Relaxed crystal structures

Li5CrI8 (Cmmm), relaxed in r2SCAN+rVV10:
{"group": "Cmmm", "cell": {"a": 8.369, "b": 11.666, "c": 8.346}, "sites": [["Li", "2a", 0, 0, 0], ["Li", "8m", 0.25, 0.25, 0.2358], ["Cr", "2d", 0, 0, 0.5], ["I", "4i", 0, 0.2582, 0], ["I", "4j", 0, 0.2363, 0.5], ["I", "8o", 0.2347, 0, 0.2677]]}

LiCrO2 (R-3m), relaxed in r2SCAN+rVV10:
{"group": "R-3m", "cell": {"a": 2.881, "c": 14.321}, "sites": [["Li", "3a", 0, 0, 0], ["Cr", "3b", 0, 0, 0.5], ["O", "6c", 0, 0, 0.243]]}

Li3Cr2MoO6 (C2/m), relaxed in r2SCAN+rVV10:
{"group": "C2/m", "cell": {"a": 5.039, "b": 8.753, "c": 5.14, "beta": 108.97}, "sites": [["Mo", "2b", 0, 0.5, 0], ["Cr", "4g", 0, 0.1663, 0], ["Li", "2c", 0, 0, 0.5], ["Li", "4h", 0, 0.6721, 0.5], ["O", "4i", 0.2277, 0, 0.2368], ["O", "8j", 0.2526, 0.3245, 0.2342]]}

Li4Cr2TcO7 (P1), relaxed in r2SCAN+rVV10:
{"group": "P1", "cell": {"a": 5.056, "b": 4.966, "c": 5.018, "alpha": 100.36, "beta": 97.66, "gamma": 100.1}, "sites": [["Tc", "1a", 0, 0, 0], ["Cr", "1a", 0.5763, 0.2973, 0.1548], ["Cr", "1a", 0.1534, 0.5955, 0.3103], ["Li", "1a", 0.7092, 0.8677, 0.4521], ["Li", "1a", 0.3058, 0.1631, 0.5911], ["Li", "1a", 0.84, 0.4335, 0.7071], ["Li", "1a", 0.4296, 0.7139, 0.8458], ["O", "1a", 0.4835, 0.506, 0.4854], ["O", "1a", 0.0762, 0.7972, 0.6514], ["O", "1a", 0.6604, 0.0839, 0.8134], ["O", "1a", 0.2289, 0.3664, 0.9632], ["O", "1a", 0.8012, 0.6445, 0.0904], ["O", "1a", 0.3541, 0.9428, 0.2171], ["O", "1a", 0.924, 0.2384, 0.3504]]}

Li4CrReO6 (C2), relaxed in r2SCAN+rVV10:
{"group": "C2", "cell": {"a": 5.132, "b": 8.515, "c": 5.073, "beta": 112.31}, "sites": [["Re", "2a", 0, 0.09, 0], ["Cr", "2b", 0, 0.9128, 0.5], ["Li", "2a", 0, 0.4237, 0], ["Li", "2a", 0, 0.7423, 0], ["Li", "2b", 0, 0.582, 0.5], ["Li", "2b", 0, 0.2564, 0.5], ["O", "4c", 0.2453, 0.2492, 0.2461], ["O", "4c", 0.2695, 0.5772, 0.247], ["O", "4c", 0.7248, 0.4263, 0.2537]]}

Li2CrTiO4 (Imma), relaxed in r2SCAN+rVV10:
{"group": "Imma", "cell": {"a": 5.818, "b": 5.87, "c": 8.211}, "sites": [["Li", "4a", 0, 0, 0], ["Li", "4d", 0.25, 0.25, 0.75], ["Cr", "4b", 0, 0, 0.5], ["Ti", "4c", 0.25, 0.25, 0.25], ["O", "8h", 0, 0.009, 0.2554], ["O", "8i", 0.2344, 0.25, 0.4958]]}

Li2CrTcO4 (Cm), relaxed in r2SCAN+rVV10:
{"group": "Cm", "cell": {"a": 10.266, "b": 5.655, "c": 5.899, "beta": 124.1}, "sites": [["Li", "2a", 0, 0, 0], ["Li", "2a", 0.0019, 0, 0.491], ["Li", "4b", 0.2444, 0.2424, 0.9879], ["Cr", "2a", 0.4888, 0, 0.9731], ["Cr", "2a", 0.4904, 0, 0.488], ["Tc", "4b", 0.2411, 0.2808, 0.4846], ["O", "2a", 0.2542, 0, 0.2645], ["O", "2a", 0.2541, 0, 0.7323], ["O", "2a", 0.7257, 0, 0.1982], ["O", "2a", 0.7299, 0, 0.7423], ["O", "4b", 0.488, 0.2447, 0.7288], ["O", "4b", 0.4933, 0.2331, 0.2346]]}

Li3Cr2TcO6 (C2/m), relaxed in r2SCAN+rVV10:
{"group": "C2/m", "cell": {"a": 5.071, "b": 8.64, "c": 5.125, "beta": 109.38}, "sites": [["Tc", "2b", 0, 0.5, 0], ["Cr", "4g", 0, 0.1663, 0], ["Li", "2c", 0, 0, 0.5], ["Li", "4h", 0, 0.6675, 0.5], ["O", "4i", 0.2308, 0, 0.2368], ["O", "8j", 0.2538, 0.3274, 0.2338]]}

Li3CrTcO5 (P1), relaxed in r2SCAN+rVV10:
{"group": "P1", "cell": {"a": 4.978, "b": 4.962, "c": 7.788, "alpha": 108.02, "beta": 104.09, "gamma": 99.22}, "sites": [["Tc", "1a", 0, 0, 0], ["Tc", "1a", 0.4474, 0.7982, 0.0994], ["Cr", "1a", -0.0244, 0.2087, 0.4124], ["Cr", "1a", -0.0273, 0.7934, 0.5913], ["Li", "1a", -0.0398, 0.592, 0.2096], ["Li", "1a", 0.4645, 0.4316, 0.3289], ["Li", "1a", 0.4739, 0.0059, 0.5147], ["Li", "1a", 0.4807, 0.5794, 0.6857], ["Li", "1a", -0.0287, 0.3737, 0.7781], ["Li", "1a", 0.492, 0.2086, 0.8739], ["O", "1a", 0.2265, 0.4022, 0.0515], ["O", "1a", 0.732, 0.1751, 0.1436], ["O", "1a", 0.2201, 0.0088, 0.2586], ["O", "1a", 0.7164, 0.8112, 0.3491], ["O", "1a", 0.2012, 0.5917, 0.4533], ["O", "1a", 0.7407, 0.4048, 0.544], ["O", "1a", 0.2127, 0.1828, 0.639], ["O", "1a", 0.7513, 0.9914, 0.7569], ["O", "1a", 0.2222, 0.7978, 0.842], ["O", "1a", 0.7215, 0.6317, 0.9682]]}

Li4Cr2ReO7 (P1), relaxed in r2SCAN+rVV10:
{"group": "P1", "cell": {"a": 5.056, "b": 4.964, "c": 5.021, "alpha": 100.22, "beta": 97.84, "gamma": 99.84}, "sites": [["Re", "1a", 0, 0, 0], ["Cr", "1a", 0.5752, 0.2968, 0.1513], ["Cr", "1a", 0.1513, 0.5966, 0.3065], ["Li", "1a", 0.7053, 0.8661, 0.4494], ["Li", "1a", 0.3072, 0.1631, 0.5895], ["Li", "1a", 0.8378, 0.4323, 0.7018], ["Li", "1a", 0.4285, 0.7116, 0.841], ["O", "1a", 0.482, 0.5049, 0.4816], ["O", "1a", 0.0752, 0.7969, 0.6486], ["O", "1a", 0.6579, 0.0831, 0.8089], ["O", "1a", 0.2263, 0.3671, 0.9593], ["O", "1a", 0.7967, 0.6434, 0.0852], ["O", "1a", 0.3569, 0.9426, 0.2155], ["O", "1a", 0.9242, 0.2388, 0.3499]]}

Li4Cr2TcO7 (P1), relaxed in r2SCAN+U:
{"group": "P1", "cell": {"a": 5.09, "b": 4.993, "c": 5.045, "alpha": 100.47, "beta": 97.36, "gamma": 100.39}, "sites": [["Tc", "1a", 0, 0, 0], ["Cr", "1a", 0.5766, 0.2978, 0.1561], ["Cr", "1a", 0.1541, 0.594, 0.3107], ["Li", "1a", 0.7116, 0.8673, 0.4539], ["Li", "1a", 0.3057, 0.163, 0.5912], ["Li", "1a", 0.8389, 0.4339, 0.7075], ["Li", "1a", 0.4279, 0.7148, 0.8454], ["O", "1a", 0.4832, 0.5066, 0.4859], ["O", "1a", 0.0764, 0.7973, 0.653], ["O", "1a", 0.6634, 0.084, 0.8163], ["O", "1a", 0.2311, 0.3648, 0.9654], ["O", "1a", 0.8048, 0.6454, 0.0925], ["O", "1a", 0.3505, 0.9434, 0.2164], ["O", "1a", 0.9223, 0.2379, 0.3487]]}

Li4Cr2RuO7 (P1), relaxed in r2SCAN+rVV10:
{"group": "P1", "cell": {"a": 5.049, "b": 4.963, "c": 4.993, "alpha": 101.14, "beta": 97.04, "gamma": 99.95}, "sites": [["Ru", "1a", 0, 0, 0], ["Cr", "1a", 0.5775, 0.2962, 0.1553], ["Cr", "1a", 0.1544, 0.595, 0.316], ["Li", "1a", 0.708, 0.8676, 0.4545], ["Li", "1a", 0.3103, 0.1663, 0.5954], ["Li", "1a", 0.84, 0.4283, 0.7162], ["Li", "1a", 0.4378, 0.7201, 0.8536], ["O", "1a", 0.4849, 0.5079, 0.4901], ["O", "1a", 0.0739, 0.7979, 0.6576], ["O", "1a", 0.6527, 0.0833, 0.8089], ["O", "1a", 0.2333, 0.3669, 0.9691], ["O", "1a", 0.8079, 0.6431, 0.0991], ["O", "1a", 0.3485, 0.9411, 0.2181], ["O", "1a", 0.9262, 0.2349, 0.3493]]}

Li4Cr2TcO7 (Cm), relaxed in r2SCAN+rVV10:
{"group": "Cm", "cell": {"a": 9.807, "b": 2.875, "c": 8.623, "beta": 94.64}, "sites": [["Cr", "2a", 0, 0, 0], ["Cr", "2a", 0.5693, 0, 0.2894], ["Tc", "2a", 0.4307, 0, 0.6961], ["Li", "2a", 0.2826, 0, 0.1451], ["Li", "2a", 0.841, 0, 0.4064], ["Li", "2a", 0.1502, 0, 0.5583], ["Li", "2a", 0.7186, 0, 0.8601], ["O", "2a", 0.9367, 0, 0.2077], ["O", "2a", 0.1999, 0, 0.3452], ["O", "2a", 0.4995, 0, 0.4929], ["O", "2a", 0.792, 0, 0.6401], ["O", "2a", 0.0675, 0, 0.7829], ["O", "2a", 0.3686, 0, 0.9215], ["O", "2a", 0.6289, 0, 0.0689]]}

Li4Cr2TcO7 (P-1), relaxed in r2SCAN+rVV10:
{"group": "P-1", "cell": {"a": 5.037, "b": 4.977, "c": 5.047, "alpha": 100.57, "beta": 97.09, "gamma": 100.86}, "sites": [["Tc", "1a", 0, 0, 0], ["Cr", "2i", 0.5768, 0.2974, 0.1587], ["Li", "2i", 0.1546, 0.5765, 0.3109], ["Li", "2i", 0.7163, 0.857, 0.4348], ["O", "1h", 0.5, 0.5, 0.5], ["O", "2i", 0.0906, 0.7864, 0.6588], ["O", "2i", 0.6463, 0.0656, 0.8074], ["O", "2i", 0.2327, 0.3566, 0.9408]]}
